Monoclinic Hf3ZrNi2Ge2Si2 from first principles

This crystal was modelled from Hf2NiGeSi (C2/m; itself a constructed crystal) by replacing 25% of the Hf by Zr in an ordered pattern.

Structure relaxed by r2SCAN in the program VASP. Relaxed separately: the machine-learned potential SevenNet-l3i5.

Computing times, on virtual CPUs of a shared Intel Xeon server
Method | k-points | One run
r2SCAN (VASP) | 10×10×4 | not given
r2SCAN (GPAW) | 10×10×4 | 11 min on 8 CPUs
SevenNet-l3i5 | n/a | under 1 s on 1 CPU
One run is the wall time to compute the 10-atom cell from scratch, at fixed geometry with those k-points, plus any analysis of its bands, orbitals and charges, which differs between methods.

The properties listed below are for a state with no moment on Ni. The density of states is a broadened average over interpolated bands, and can be 20% or more from the value at the Fermi level itself.

The crystal is monoclinic (Cm). Its primitive cell in JSON:
{"lattice_angstrom": [[4.8735, -1.9425, -0.006], [4.8735, 1.9425, -0.006], [-4.4691, 0.0, 8.4272]], "species": ["Si", "Si", "Ni", "Ni", "Ge", "Ge", "Zr", "Hf", "Hf", "Hf"], "fractional": [[0.3542, 0.3542, 0.9353], [0.6465, 0.6465, 0.063], [0.2779, 0.2779, 0.1443], [0.7216, 0.7216, 0.8538], [0.4743, 0.4743, 0.6209], [0.5249, 0.5249, 0.381], [0.0017, 0.0017, 0.1717], [0.9993, 0.9993, 0.8289], [0.1879, 0.1879, 0.6075], [0.8118, 0.8118, 0.3937]]}

At 0 K, SevenNet-l3i5 finds no imaginary vibration in a supercell of 40 atoms. Its r2SCAN energy of mixing from Hf2NiGeSi and Zr2NiGeSi in the C2/m structure is +5 meV/atom.

Method | Formation energy (eV/atom) | Volume per atom (Å³) | Bulk modulus (GPa) | Density of states within 0.4 eV of E_F (states/eV per atom)
r2SCAN | −0.853 | 15.95 | n/a | 0.47
SevenNet-l3i5 | −0.842 | 16.24 | 159 | n/a

It has no band gap in r2SCAN, and the states at the Fermi level are mainly Hf d and Ni d.